Relaxed point defects in Bi3InSn2Se8 (C2/m)

Each is one defect in a periodic cell, named by the atoms that it adds and removes. Nearby atoms may have rearranged, and its site needn't be the most stable one. Unless it was free, the lattice is the bulk crystal's, which may come from another functional.

One Se vacancy (Bi15In5Se39Sn10, charge +2), relaxed in r2SCAN+rVV10:
69
Lattice="-6.8178 10.3075 -0.0442 -6.8178 -10.3075 -0.0442 -6.3898 0 14.0432" pbc="T T T"
Bi -6.812 2.053 -0.045
Se -11.748 -2.062 0.729
Se -11.748 2.056 0.732
Se -4.983 -4.131 0.861
Se -4.986 -0.007 0.864
Se -4.985 4.123 0.861
Bi -9.731 -4.118 1.847
Bi -2.926 -2.067 1.947
Bi -9.73 0.002 1.857
Bi -2.924 2.072 1.939
Bi -9.735 4.121 1.855
Se -7.982 -6.19 2.627
Se -7.981 -2.069 2.624
Se -14.818 -0.008 2.615
Se -7.982 2.051 2.625
Se -7.981 6.172 2.635
Se -11.069 -4.073 4.447
Se -10.977 0.008 4.401
Se -4.207 -2.05 4.549
Se -4.207 2.07 4.533
Se -11.074 4.087 4.455
Sn -6.149 -4.104 4.929
Sn -12.874 -2.048 4.87
Sn -12.878 2.058 4.869
Sn -6.148 4.12 4.921
Sn -6.095 0.009 5.023
Se -8.219 -6.202 6.503
Se -8.164 -2.07 6.511
Se -8.169 2.07 6.512
Se -8.231 6.205 6.505
In -10.019 -4.081 6.986
In -9.994 0.003 6.958
In -10.022 4.083 6.989
In -10.219 -7.982 7.09
In -10.222 7.998 7.101
Se -11.914 -1.965 7.448
Se -11.921 1.974 7.449
Se -11.982 -6.05 7.47
Se -4.871 0.013 7.489
Se -11.982 6.063 7.474
Sn -13.947 -4.078 8.985
Sn -13.945 4.076 8.99
Sn -7.135 -2.082 9.066
Sn -7.132 2.077 9.066
Se -15.691 -1.905 9.364
Sn -13.5 0.002 9.392
Se -15.695 1.904 9.362
Se -9.004 -4.14 9.513
Se -8.999 -0.003 9.513
Se -9.003 4.136 9.512
Se -12.024 -6.178 11.275
Se -12.032 -2.027 11.294
Se -5.243 0.012 11.339
Se -12.035 2.05 11.295
Se -12.03 6.202 11.28
Bi -17.092 -2.042 11.959
Bi -17.086 2.042 11.952
Bi -10.266 -4.151 12.068
Bi -10.248 0.003 12.09
Bi -10.27 4.153 12.069
Se -15.031 0.004 13.032
Se -15.072 -4.127 13.078
Se -15.073 4.135 13.085
Se -8.254 -2.056 13.166
Se -8.25 2.07 13.155
Bi -13.189 -6.185 13.975
Bi -13.2 -2.052 13.997
Bi -6.39 0.002 14.034
Bi -13.195 6.187 13.981

One Se vacancy (Bi15In5Se39Sn10, charge -2), relaxed in r2SCAN+rVV10:
69
Lattice="-6.8178 10.3075 -0.0442 -6.8178 -10.3075 -0.0442 -6.3898 0 14.0432" pbc="T T T"
Bi -6.827 -6.168 -0.038
Se -5.02 -4.145 0.838
Se -4.995 -0.005 0.806
Se -4.985 4.133 0.809
Se -11.782 -2.101 0.854
Se -11.826 2.028 0.859
Bi -0.55 -0.109 0.969
Bi -2.793 2.006 1.749
Bi -9.786 -4.085 1.805
Bi -9.788 -0.008 1.836
Bi -9.802 4.071 1.83
Bi -2.733 -2.091 1.977
Se -7.999 -6.22 2.581
Se -8 -2.067 2.601
Se -8.018 2.04 2.612
Se -7.948 6.077 2.631
Se -11.012 -4.118 4.431
Se -11.037 0.002 4.418
Se -11.025 4.126 4.447
Se -4.136 -2.039 4.523
Se -4.096 2.034 4.459
Sn -12.927 -2.098 4.91
Sn -12.93 2.092 4.926
Sn -6.018 4.067 4.939
Sn -6.065 -4.082 4.964
Sn -6.006 0.034 4.958
Se -14.966 -0.004 6.442
Se -8.128 -6.185 6.495
Se -8.145 -2.071 6.464
Se -8.131 2.056 6.486
Se -8.137 6.179 6.49
In -9.978 -0.005 6.94
In -9.986 -8.249 6.976
In -9.979 -4.114 6.96
In -9.977 4.116 6.974
In -9.983 8.246 7.007
Se -11.824 -6.18 7.438
Se -11.84 -2.061 7.418
Se -11.834 2.062 7.428
Se -5.034 0.016 7.514
Se -11.84 6.188 7.452
Sn -13.899 -4.128 8.977
Sn -7.052 -2.062 9
Sn -13.927 0.007 8.989
Sn -7.063 2.033 9.023
Sn -13.914 4.124 9
Se -8.977 -4.119 9.503
Se -15.8 -2.066 9.484
Se -8.974 -0.007 9.482
Se -15.811 2.06 9.481
Se -8.968 4.119 9.496
Se -12.001 -6.129 11.293
Se -12.037 -2.055 11.28
Se -12.072 2.09 11.271
Se -12.118 6.275 11.259
Se -5.354 0.046 11.441
Bi -17.269 -1.977 12.019
Bi -10.263 -4.101 12.088
Bi -10.282 0.039 12.062
Bi -17.224 1.985 12.064
Bi -10.264 4.115 12.069
Se -8.337 2.139 12.988
Se -15.084 -4.109 13.063
Se -15.074 0.012 13.067
Se -15.093 4.139 13.078
Se -8.224 -1.898 13.214
Bi -13.211 -2.065 13.962
Bi -13.213 2.054 13.969
Bi -13.187 6.168 13.974

One Se vacancy (Bi15In5Se39Sn10, charge -1, atomic moments summing to 0.7 μB), relaxed in r2SCAN+rVV10:
69
Lattice="-6.8178 10.3075 -0.0442 -6.8178 -10.3075 -0.0442 -6.3898 0 14.0432" pbc="T T T"
Bi -6.81 -6.123 -0.005
Bi -6.797 6.126 -0.023
Bi -0.255 -0.005 0.291
Se -11.845 -2.06 0.827
Se -4.982 0.002 0.832
Se -11.857 2.047 0.847
Se -4.969 -4.094 0.859
Se -4.958 4.083 0.859
Bi -9.78 -4.12 1.869
Bi -2.745 -1.931 1.879
Bi -9.779 0.002 1.876
Bi -2.771 1.948 1.876
Bi -9.784 4.129 1.86
Se -8.012 -6.185 2.628
Se -8.016 -2.064 2.625
Se -8.019 2.053 2.622
Se -8.008 6.16 2.611
Se -11.036 0.005 4.438
Se -11.027 4.131 4.447
Se -11.027 -4.116 4.454
Se -4.152 -2.033 4.46
Se -4.149 2.044 4.467
Sn -12.931 -2.079 4.939
Sn -12.934 2.089 4.927
Sn -6.071 -4.077 4.951
Sn -6.038 0.005 4.962
Sn -6.068 4.083 4.953
Se -14.986 -0.002 6.439
Se -8.147 -6.195 6.5
Se -8.149 -2.073 6.489
Se -8.152 2.063 6.495
Se -8.146 6.181 6.498
In -10.006 -8.251 6.975
In -9.987 -4.127 6.982
In -9.987 -0.001 6.964
In -9.988 4.123 6.978
In -10.005 8.247 6.962
Se -11.844 -6.184 7.443
Se -11.843 -2.06 7.438
Se -11.846 2.067 7.43
Se -11.846 6.189 7.439
Se -5.04 0.002 7.517
Sn -13.917 -4.124 8.988
Sn -7.06 -2.07 9.007
Sn -13.94 -0.002 8.98
Sn -7.064 2.049 9.014
Sn -13.916 4.102 8.99
Se -8.974 -4.136 9.512
Se -15.823 -2.062 9.47
Se -8.965 -0.01 9.497
Se -15.83 2.049 9.486
Se -8.978 4.12 9.511
Se -12.052 -6.169 11.312
Se -12.05 -2.048 11.291
Se -12.042 2.083 11.289
Se -12.034 6.194 11.294
Se -5.341 0.012 11.495
Bi -17.169 -2.024 12.034
Bi -10.285 -4.123 12.065
Bi -10.281 0.004 12.054
Bi -17.18 2.032 12.058
Bi -10.277 4.124 12.065
Se -15.091 -4.1 13.087
Se -8.261 -2.055 13.121
Se -15.078 0.013 13.082
Se -8.253 2.063 13.108
Se -15.099 4.123 13.074
Bi -13.218 -2.05 13.982
Bi -13.217 2.065 13.985

One Bi vacancy (Bi14In5Se40Sn10, charge -3), relaxed in r2SCAN+rVV10:
69
Lattice="-6.8178 10.3075 -0.0442 -6.8178 -10.3075 -0.0442 -6.3898 0 14.0432" pbc="T T T"
Bi -6.814 -6.217 -0.045
Bi -6.818 2.059 -0.042
Bi -6.82 6.22 -0.045
Se -11.762 -2.075 0.831
Se -11.764 2.071 0.824
Se -4.979 -4.121 0.866
Se -4.973 -0.003 0.867
Se -4.986 4.112 0.867
Bi -9.818 -4.061 1.805
Bi -9.83 -0.001 1.822
Bi -9.826 4.059 1.805
Bi -2.762 -1.986 1.878
Bi -2.764 1.991 1.88
Se -14.66 -0.004 2.452
Se -7.968 -6.21 2.643
Se -8.021 -2.06 2.622
Se -8.026 2.037 2.625
Se -7.968 6.195 2.631
Se -11.04 -4.11 4.437
Se -11.053 0.007 4.433
Se -11.044 4.12 4.437
Se -4.194 -2.058 4.488
Se -4.191 2.068 4.491
Sn -12.956 -2.058 4.913
Sn -12.959 2.068 4.916
Sn -6.088 -4.108 4.962
Sn -6.063 0.005 4.966
Sn -6.087 4.116 4.961
Se -14.974 -0.005 6.446
Se -8.166 -6.177 6.499
Se -8.166 -2.06 6.498
Se -8.166 2.051 6.5
Se -8.168 6.168 6.498
In -10.01 -8.243 6.979
In -10.012 -4.104 6.975
In -10.012 -0.001 6.977
In -10.012 4.104 6.977
In -10.013 8.241 6.974
Se -11.856 -6.169 7.455
Se -11.859 -2.052 7.453
Se -5.049 0.004 7.507
Se -11.857 2.058 7.455
Se -11.858 6.176 7.455
Sn -13.936 -4.117 8.991
Sn -7.067 -2.069 9.037
Sn -13.962 -0.007 8.988
Sn -7.068 2.056 9.04
Sn -13.935 4.106 8.992
Se -8.981 -4.121 9.515
Se -15.833 -2.07 9.462
Se -8.972 -0.007 9.52
Se -15.83 2.058 9.466
Se -8.983 4.11 9.515
Se -12.058 -6.193 11.322
Se -11.997 -2.036 11.329
Se -12.003 2.063 11.332
Se -12.057 6.212 11.309
Se -5.364 0.008 11.5
Bi -10.198 -4.057 12.149
Bi -17.261 -1.989 12.073
Bi -10.194 0.005 12.132
Bi -17.262 1.99 12.075
Bi -10.207 4.065 12.148
Se -15.037 -4.109 13.087
Se -8.262 -2.068 13.129
Se -15.052 0.005 13.086
Se -8.262 2.078 13.122
Se -15.045 4.124 13.089
Bi -13.206 -2.056 13.995

One Sn vacancy (Bi15In5Se40Sn9, charge -2), relaxed in r2SCAN+rVV10:
69
Lattice="-6.8178 10.3075 -0.0442 -6.8178 -10.3075 -0.0442 -6.3898 0 14.0432" pbc="T T T"
Se -11.807 -2.075 0.844
Se -11.807 2.058 0.841
Se -4.979 -4.127 0.86
Se -4.973 -0.008 0.862
Se -4.975 4.109 0.853
Bi -9.792 -4.127 1.917
Bi -2.941 -2.063 1.944
Bi -9.81 -0.002 1.897
Bi -2.942 2.056 1.946
Bi -9.788 4.12 1.912
Se -8.002 -6.197 2.64
Se -8.027 -2.074 2.647
Se -14.801 -0.016 2.559
Se -8.024 2.046 2.644
Se -8 6.167 2.638
Se -11.064 -4.113 4.443
Se -11.061 4.124 4.436
Se -4.22 -2.061 4.48
Se -11.081 0.004 4.477
Se -4.224 2.073 4.485
Sn -6.111 -4.108 5.011
Sn -13.021 -2.015 5.041
Sn -6.117 0.003 4.965
Sn -13.014 2.023 5.03
Sn -6.117 4.124 5.008
Se -14.959 -0.004 6.385
Se -8.159 -6.173 6.527
Se -8.158 -2.059 6.487
Se -8.156 2.047 6.484
Se -8.155 6.163 6.53
In -9.921 -8.32 6.988
In -10.042 -4.103 6.989
In -10.042 0 7.015
In -10.043 4.098 6.982
In -9.918 8.317 6.989
Se -11.811 -6.244 7.445
Se -11.801 6.242 7.449
Se -11.829 -2.077 7.503
Se -5.064 0.002 7.479
Se -11.834 2.082 7.499
Sn -13.961 -4.013 9.037
Sn -7.043 -2.087 8.978
Sn -7.039 2.077 8.975
Sn -13.959 3.991 9.029
Se -8.964 -4.142 9.518
Se -15.693 -1.916 9.466
Se -8.942 -0.009 9.518
Se -15.7 1.897 9.463
Se -8.968 4.124 9.511
Se -12.044 -6.149 11.283
Se -12.034 -2.032 11.305
Se -5.195 0.011 11.296
Se -12.04 2.047 11.297
Se -12.041 6.168 11.281
Bi -17.04 -2.091 11.84
Bi -17.043 2.092 11.838
Bi -10.269 -4.096 12.037
Bi -10.273 4.093 12.03
Bi -10.252 -0.003 12.05
Se -15.049 -4.12 13.083
Se -8.221 -2.058 13.115
Se -15.078 0.003 13.138
Se -8.221 2.063 13.119
Se -15.046 4.127 13.08
Bi -19.975 -0.001 13.93
Bi -13.194 -6.196 13.988
Bi -13.232 -2.06 13.997
Bi -13.232 2.053 13.99
Bi -13.19 6.193 13.985

One Sn vacancy (Bi15In5Se40Sn9, charge -1, atomic moments summing to 0.7 μB), relaxed in r2SCAN+rVV10:
69
Lattice="-6.8178 10.3075 -0.0442 -6.8178 -10.3075 -0.0442 -6.3898 0 14.0432" pbc="T T T"
Se -4.975 -4.13 0.85
Se -11.793 -2.076 0.815
Se -11.788 2.056 0.807
Se -4.973 4.113 0.843
Se -4.973 -0.007 0.856
Bi -9.78 -4.122 1.897
Bi -2.935 -2.063 1.935
Bi -9.794 -0.004 1.883
Bi -2.935 2.056 1.931
Bi -9.779 4.116 1.898
Se -7.999 -6.199 2.636
Se -8.024 -2.074 2.647
Se -14.799 -0.013 2.563
Se -8.022 2.045 2.645
Se -7.997 6.171 2.641
Se -11.103 -4.083 4.448
Se -11.103 4.099 4.436
Se -4.206 -2.058 4.492
Se -11.093 0.003 4.493
Se -4.207 2.077 4.496
Sn -6.122 -4.098 5.001
Sn -6.105 0.007 4.953
Sn -6.12 4.117 5.007
Sn -13 -2.008 5.107
Sn -13.001 2.02 5.083
Se -14.929 -0.003 6.446
Se -8.144 -6.179 6.513
Se -8.164 -2.059 6.481
Se -8.165 2.051 6.478
Se -8.146 6.174 6.51
In -9.956 -8.277 7.004
In -10.041 -4.098 6.982
In -10.037 0.002 7.029
In -10.046 4.098 6.969
In -9.955 8.281 7.008
Se -11.821 6.225 7.449
Se -11.824 -6.221 7.452
Se -11.829 -2.071 7.544
Se -5.055 0.003 7.474
Se -11.836 2.082 7.53
Sn -13.957 -4.023 9.028
Sn -7.051 -2.093 8.974
Sn -7.049 2.083 8.972
Sn -13.947 3.999 9.024
Se -15.675 -1.913 9.447
Se -15.666 1.879 9.433
Se -8.959 -4.148 9.505
Se -8.93 -0.008 9.521
Se -8.972 4.129 9.494
Se -12.041 -6.16 11.275
Se -12.043 -2.04 11.306
Se -5.195 0.007 11.289
Se -12.048 2.05 11.299
Se -12.042 6.17 11.276
Bi -17.04 -2.089 11.833
Bi -17.038 2.081 11.825
Bi -10.275 -4.101 12.037
Bi -10.28 4.093 12.03
Bi -10.267 -0.004 12.057
Se -15.059 -4.121 13.096
Se -8.231 -2.056 13.119
Se -15.085 0.002 13.144
Se -8.23 2.059 13.125
Se -15.058 4.125 13.092
Bi -19.975 -0.004 13.926
Bi -13.191 -6.202 13.98
Bi -13.227 -2.063 13.996
Bi -13.228 2.056 13.99
Bi -13.193 6.195 13.981

One In vacancy (Bi15In4Se40Sn10, charge -3), relaxed in r2SCAN+rVV10:
69
Lattice="-6.8178 10.3075 -0.0442 -6.8178 -10.3075 -0.0442 -6.3898 0 14.0432" pbc="T T T"
Bi -6.817 -6.214 -0.04
Bi -6.817 -2.073 -0.045
Bi -6.816 6.198 -0.045
Se -11.811 -2.063 0.834
Se -4.965 -0.009 0.842
Se -11.792 2.055 0.84
Se -4.966 4.119 0.842
Se -4.997 -4.133 0.884
Bi -9.766 -4.125 1.941
Bi -9.814 0.001 1.942
Bi -9.812 4.122 1.937
Bi -2.945 -2.063 1.987
Bi -3.045 2.057 2.12
Se -8.005 -2.063 2.646
Se -14.815 -0.013 2.609
Se -8.022 2.048 2.638
Se -8.004 -6.199 2.657
Se -8.004 6.157 2.65
Se -11.024 -4.109 4.427
Se -4.201 -2.058 4.468
Se -11.114 0.032 4.478
Se -11.12 4.111 4.47
Se -4.053 2.066 4.677
Sn -5.985 0.045 4.902
Sn -5.982 4.09 4.901
Sn -13.122 -1.962 5.105
Sn -13.084 2.072 5.069
Sn -6.311 -4.208 5.154
Se -8.176 2.058 6.445
Se -8.044 -6.068 6.525
Se -8.225 -2.092 6.457
Se -14.873 -0.113 6.478
Se -8.217 6.202 6.456
In -10.016 -4.148 6.978
In -10.01 0.018 6.981
In -10.013 4.107 6.974
In -10.009 8.273 6.973
Se -11.971 -6.071 7.428
Se -11.808 -2.075 7.5
Se -5.165 -0.113 7.473
Se -11.846 2.065 7.507
Se -11.798 6.214 7.496
Sn -13.72 -4.221 8.807
Sn -6.896 -1.975 8.842
Sn -6.929 2.053 8.878
Sn -14.045 0.035 9.048
Sn -14.041 4.076 9.052
Se -15.974 2.059 9.279
Se -9.006 -4.126 9.527
Se -15.82 -2.075 9.481
Se -8.901 0.015 9.482
Se -8.907 4.092 9.476
Se -12.027 -6.174 11.302
Se -12.02 -2.034 11.304
Se -5.203 0.015 11.341
Se -12.001 2.075 11.313
Se -12.019 6.186 11.307
Bi -16.98 2.065 11.834
Bi -10.262 -4.122 12.01
Bi -17.076 -2.06 11.969
Bi -10.209 0.002 12.011
Bi -10.209 4.123 12.01
Se -15.03 -4.122 13.077
Se -8.212 -2.051 13.114
Se -15.058 0.005 13.111
Se -8.232 2.068 13.115
Se -15.058 4.132 13.109
Bi -13.208 -10.279 13.994
Bi -13.205 2.062 13.997

One In vacancy (Bi15In4Se40Sn10, charge -2, atomic moments summing to 0.7 μB), relaxed in r2SCAN+rVV10:
69
Lattice="-6.8178 10.3075 -0.0442 -6.8178 -10.3075 -0.0442 -6.3898 0 14.0432" pbc="T T T"
Bi -6.816 -6.213 -0.039
Bi -6.818 -2.073 -0.044
Se -11.805 -2.062 0.824
Se -4.96 -0.007 0.834
Se -11.783 2.056 0.82
Se -4.96 4.12 0.833
Se -4.99 -4.132 0.874
Bi -9.765 -4.126 1.934
Bi -9.809 -0.001 1.944
Bi -9.807 4.123 1.937
Bi -2.945 -2.06 1.978
Bi -3.036 2.059 2.107
Se -14.815 -0.007 2.611
Se -8.017 2.051 2.648
Se -8.002 -6.198 2.663
Se -8.002 -2.063 2.654
Se -8.003 6.165 2.654
Se -11.042 -4.114 4.433
Se -4.216 -2.056 4.476
Se -11.124 0.025 4.484
Se -11.128 4.117 4.477
Se -4.071 2.065 4.686
Sn -5.977 0.046 4.931
Sn -5.977 4.086 4.928
Sn -13.12 -1.968 5.108
Sn -13.08 2.07 5.057
Sn -6.307 -4.202 5.157
Se -8.219 -2.087 6.45
Se -8.169 2.058 6.445
Se -8.053 -6.071 6.505
Se -14.881 -0.112 6.46
Se -8.208 6.2 6.45
In -10.015 -4.142 6.977
In -10.011 0.023 6.981
In -10.012 4.102 6.973
In -10.009 8.267 6.975
Se -11.963 -6.072 7.447
Se -11.817 -2.074 7.504
Se -5.154 -0.11 7.493
Se -11.853 2.066 7.505
Se -11.805 6.21 7.503
Sn -13.723 -4.215 8.803
Sn -6.9 -1.98 8.838
Sn -6.938 2.056 8.891
Sn -14.048 0.037 9.022
Sn -14.049 4.074 9.024
Se -15.956 2.058 9.268
Se -8.99 -4.13 9.52
Se -15.801 -2.07 9.475
Se -8.895 0.009 9.475
Se -8.899 4.099 9.47
Se -12.028 -6.179 11.299
Se -12.02 -2.04 11.299
Se -5.205 0.014 11.336
Se -12.005 2.073 11.303
Se -12.021 6.186 11.298
Bi -16.989 2.063 11.847
Bi -10.263 -4.125 12.02
Bi -17.077 -2.058 11.976
Bi -10.214 0.002 12.012
Bi -10.214 4.124 12.009
Se -15.036 -4.122 13.086
Se -8.218 -2.053 13.125
Se -15.064 0.004 13.121
Se -8.241 2.067 13.135
Se -15.062 4.13 13.117
Bi -13.208 -10.279 13.994
Bi -13.205 2.061 13.997
Bi -13.205 6.197 13.996

One interstitial Se atom (Bi15In5Se41Sn10, charge -2), relaxed in r2SCAN+rVV10:
71
Lattice="-6.8178 10.3075 -0.0442 -6.8178 -10.3075 -0.0442 -6.3898 0 14.0432" pbc="T T T"
Bi -6.507 -5.979 0.036
Bi -6.893 2.094 0.039
Bi -6.884 6.185 0.031
Bi -0.054 -0.023 0.07
Se -11.799 -2.086 0.905
Se -4.955 -0.038 0.918
Se -11.751 2.107 0.897
Se -4.985 4.136 0.95
Bi -9.676 -4.115 1.932
Bi -3.041 -2.135 1.947
Bi -9.73 0.012 1.942
Bi -9.872 4.202 1.949
Bi -2.934 2.046 1.962
Se -5.433 -4.144 2.058
Se -8.032 -6.262 2.676
Se -7.99 -2.024 2.654
Se -8.053 2.109 2.717
Se -8.023 6.19 2.733
Se -8.062 10.221 2.687
Se -10.971 -4.123 4.518
Se -11.078 -0.028 4.543
Se -4.272 -2.012 4.561
Se -4.263 2.088 4.58
Se -11.087 4.062 4.553
Sn -6.14 -4.131 4.944
Sn -12.897 -2.101 5.028
Sn -6.172 0.053 5.009
Sn -12.991 2.003 4.981
Sn -6.08 4.154 5.07
Se -15.087 -0.032 6.383
Se -8.14 -6.269 6.534
Se -8.141 -2.002 6.534
Se -8.252 2.071 6.453
Se -8.224 6.173 6.547
In -9.839 -4.132 7.022
In -10.077 4.101 7.028
In -10.087 8.251 7.007
In -10.023 -8.245 7.054
In -10.017 -0.019 7.055
Se -11.91 2.018 7.528
Se -11.813 -6.139 7.56
Se -11.816 -2.113 7.566
Se -5.094 0.025 7.559
Se -11.843 6.183 7.555
Sn -13.879 -0.028 8.872
Sn -7.052 2.066 8.948
Sn -14.279 -4.13 9.047
Sn -6.99 -1.997 9.028
Sn -13.822 4.025 8.99
Se -15.906 -2.01 9.509
Se -15.769 2.028 9.529
Se -8.799 -4.139 9.576
Se -8.945 0 9.575
Se -9.08 4.044 9.561
Bi -11.453 -4.126 10.528
Se -12.376 -1.479 11.233
Se -12.384 -6.738 11.279
Se -18.801 -0.064 11.36
Se -11.985 2.15 11.412
Se -12.035 6.195 11.429
Bi -10.241 0.058 12.146
Bi -17.076 2.027 12.104
Bi -17.077 -2.084 12.19
Bi -10.26 4.147 12.242
Se -14.98 -4.12 13.131
Se -10.837 -4.096 13.146
Se -8.182 -1.993 13.201
Se -15.041 4.088 13.188
Se -15.064 -0.049 13.263
Se -8.249 2.117 13.306
Bi -12.921 -2.214 13.971

One interstitial Bi atom (Bi16In5Se40Sn10, charge +3), relaxed in r2SCAN+rVV10:
71
Lattice="-6.8178 10.3075 -0.0442 -6.8178 -10.3075 -0.0442 -6.3898 0 14.0432" pbc="T T T"
Bi -13.563 0.048 0.036
Bi -6.801 -6.185 0.134
Bi -6.798 -2.073 0.126
Bi -6.742 2.006 0.08
Bi -6.77 6.181 0.104
Se -4.885 -0.027 0.928
Se -11.706 2.066 0.887
Se -4.905 -4.136 0.995
Se -11.754 -2.058 0.957
Se -4.931 4.104 0.998
Bi -9.706 -4.124 1.925
Bi -2.844 -2.037 2.034
Bi -9.706 0.004 1.993
Bi -2.896 2.05 2.04
Bi -9.66 4.093 1.988
Se -7.948 -2.085 2.749
Se -14.749 0.002 2.724
Se -7.957 -6.191 2.755
Se -7.928 2.03 2.768
Se -7.951 6.168 2.792
Se -11.098 4.091 4.45
Se -10.981 -4.117 4.45
Se -4.279 -2.013 4.498
Se -11.007 -0.051 4.544
Se -4.193 2.132 4.589
Sn -12.904 -2.082 4.915
Sn -12.934 1.991 4.924
Sn -6.113 -4.111 4.966
Sn -6.118 0.087 4.98
Sn -6.094 4.163 4.968
Se -8.011 -6.287 6.531
Se -8.021 -1.972 6.524
Se -14.962 -0.082 6.495
Se -8.141 2.137 6.542
Se -8.29 6.179 6.522
In -9.592 -4.132 6.753
In -10.109 4.082 6.936
In -10.11 8.292 6.944
In -9.88 -8.315 7.051
In -9.885 0.071 7.051
Se -11.723 -6.161 7.442
Se -11.736 -2.072 7.438
Se -5.06 0.101 7.539
Se -11.876 1.968 7.486
Se -11.893 6.19 7.465
Sn -13.808 -0.017 8.986
Sn -7.002 2.071 9.04
Sn -13.76 4.105 9.034
Sn -14.749 -4.13 9.052
Sn -6.933 -2.053 9.064
Bi -11.835 -4.115 9.374
Se -16.038 -1.93 9.528
Se -15.679 2.036 9.526
Se -8.799 -4.128 9.559
Se -8.864 0.007 9.565
Se -9.229 3.984 9.565
Se -18.807 0.013 11.381
Se -11.986 2.057 11.421
Se -11.917 -6.17 11.508
Se -11.912 -2.063 11.503
Se -12.028 6.192 11.459
Bi -10.14 0.052 12.128
Bi -16.962 1.998 12.085
Bi -17.113 -2.077 12.212
Bi -10.294 4.127 12.251
Bi -10.067 -4.13 12.425
Se -14.965 -4.122 13.121
Se -8.137 -2.039 13.242
Se -14.996 -0.015 13.204
Se -8.183 2.08 13.246
Se -14.953 4.1 13.195

One interstitial Sn atom (Bi15In5Se40Sn11, charge +4), loosely relaxed in r2SCAN+rVV10:
71
Lattice="-6.8178 10.3075 -0.0442 -6.8178 -10.3075 -0.0442 -6.3898 0 14.0432" pbc="T T T"
Se -5.03 -4.133 0.834
Se -5.03 -0.001 0.832
Se -11.788 2.055 0.75
Se -4.978 4.119 0.795
Se -11.843 -2.066 0.873
Bi -3.074 -2.059 1.62
Bi -9.701 -4.106 1.737
Bi -9.696 -0.014 1.744
Bi -3.011 2.083 1.93
Bi -9.832 4.098 1.882
Se -8.029 -6.207 2.607
Se -7.971 -2.074 2.557
Se -8.02 2.065 2.598
Se -8.064 6.23 2.606
Se -8.063 10.237 2.599
Se -10.871 -4.221 4.406
Se -10.873 0.103 4.409
Se -4.048 -2.06 4.494
Se -4.297 2.099 4.527
Se -11.125 4.082 4.478
Sn -8.179 8.215 4.668
Sn -12.193 -2.061 4.864
Sn -6.13 -4.149 5.036
Sn -6.126 0.033 5.032
Sn -13.025 2.069 4.986
Sn -6.213 4.119 5.031
Se -8.07 -6.196 6.479
Se -8.161 -2.067 6.53
Se -15.127 -0.087 6.504
Se -8.077 2.067 6.48
Se -8.259 6.215 6.532
In -10.097 -8.18 6.989
In -9.912 -4.149 7.045
In -9.917 0.023 7.04
In -10.093 4.062 6.985
Se -11.797 -2.061 7.427
In -10.311 8.274 7.378
Se -11.842 -6.103 7.466
Se -11.842 1.985 7.466
Se -11.915 6.131 7.525
Se -5.137 0.076 7.574
Sn -13.86 -4.125 9.014
Sn -13.863 -0.022 9.007
Sn -13.882 4.072 9.019
Sn -7.114 -2.066 9.084
Sn -7.067 2.099 9.065
Se -15.779 2.004 9.397
Se -8.967 4.164 9.443
Se -8.94 0.037 9.545
Se -8.94 -4.174 9.55
Se -15.755 -2.077 9.595
Se -12.042 -2.051 11.22
Se -12.081 2.081 11.249
Se -12.087 -6.187 11.26
Se -5.249 0.006 11.341
Se -12.076 6.2 11.302
Bi -10.34 -4.146 12.025
Bi -10.336 0.021 12.023
Bi -17.122 2.073 11.979
Bi -10.306 4.112 12.02
Bi -17.128 -2.062 12.073
Se -15.061 -4.133 13.009
Se -15.065 0.014 13.011
Se -8.255 -2.054 13.054
Se -15.11 4.142 13.126
Se -8.291 2.056 13.17
Bi -13.249 -6.222 13.947
Bi -13.221 -2.062 13.918
Bi -13.249 2.101 13.934
Bi -13.197 6.195 13.924
Bi -6.384 -0.007 13.968

One interstitial Sn atom (Bi15In5Se40Sn11, charge +2), loosely relaxed in r2SCAN+rVV10:
71
Lattice="-6.8178 10.3075 -0.0442 -6.8178 -10.3075 -0.0442 -6.3898 0 14.0432" pbc="T T T"
Se -5.045 -4.151 0.841
Se -5.047 0.022 0.841
Se -11.824 2.029 0.803
Se -5.011 4.146 0.842
Se -11.862 -2.068 0.889
Bi -3.11 -2.057 1.694
Bi -9.71 -4.115 1.814
Bi -9.709 -0.007 1.817
Bi -3.019 2.118 1.933
Bi -9.839 4.069 1.888
Se -8.108 6.173 2.531
Se -7.997 -6.202 2.602
Se -7.969 -2.074 2.582
Se -1.285 -0.006 2.573
Se -7.997 2.061 2.604
Se -10.757 -4.241 4.494
Se -4.331 -2.058 4.515
Se -10.748 0.122 4.498
Se -4.293 2.073 4.512
Se -11.1 4.127 4.473
Sn -8.212 8.234 4.64
Sn -12.187 -2.059 4.914
Sn -6.213 -4.111 5.033
Sn -6.208 -0.005 5.024
Sn -12.926 2.046 4.978
Sn -6.126 4.149 5.036
Se -15.081 -0.046 6.54
Se -8.098 -6.284 6.557
Se -8.101 -2.069 6.576
Se -8.102 2.154 6.564
Se -8.247 6.219 6.595
In -10.059 -8.214 6.987
In -10.055 4.093 6.992
In -9.876 -4.178 7.111
In -9.878 0.048 7.115
In -10.281 8.256 7.297
Se -11.831 -6.131 7.497
Se -11.698 -2.057 7.506
Se -11.835 2.011 7.493
Se -11.941 6.122 7.515
Se -5.135 0.073 7.556
Sn -13.872 -0.032 9.039
Sn -13.879 -4.109 9.056
Sn -7.027 -2.072 9.1
Sn -7.034 2.127 9.113
Sn -13.851 4.038 9.061
Se -15.783 2.002 9.474
Se -8.968 4.163 9.52
Se -8.876 -4.169 9.596
Se -15.773 -2.068 9.593
Se -8.877 0.028 9.599
Se -12.047 -2.049 11.247
Se -12.059 -6.188 11.266
Se -5.219 -0.004 11.327
Se -12.062 2.086 11.263
Se -12.044 6.214 11.285
Bi -17.104 2.064 11.994
Bi -10.294 4.124 12.041
Bi -10.324 -4.146 12.052
Bi -17.116 -2.06 12.083
Bi -10.326 0.024 12.052
Se -15.068 -4.134 13.057
Se -8.288 -2.052 13.089
Se -15.071 0.02 13.058
Se -8.292 2.057 13.127
Se -15.112 4.138 13.083
Bi -13.228 -2.06 13.927
Bi -13.245 2.114 13.95
Bi -13.218 6.193 13.933
Bi -13.243 -6.237 13.952
Bi -6.395 -0.002 13.976
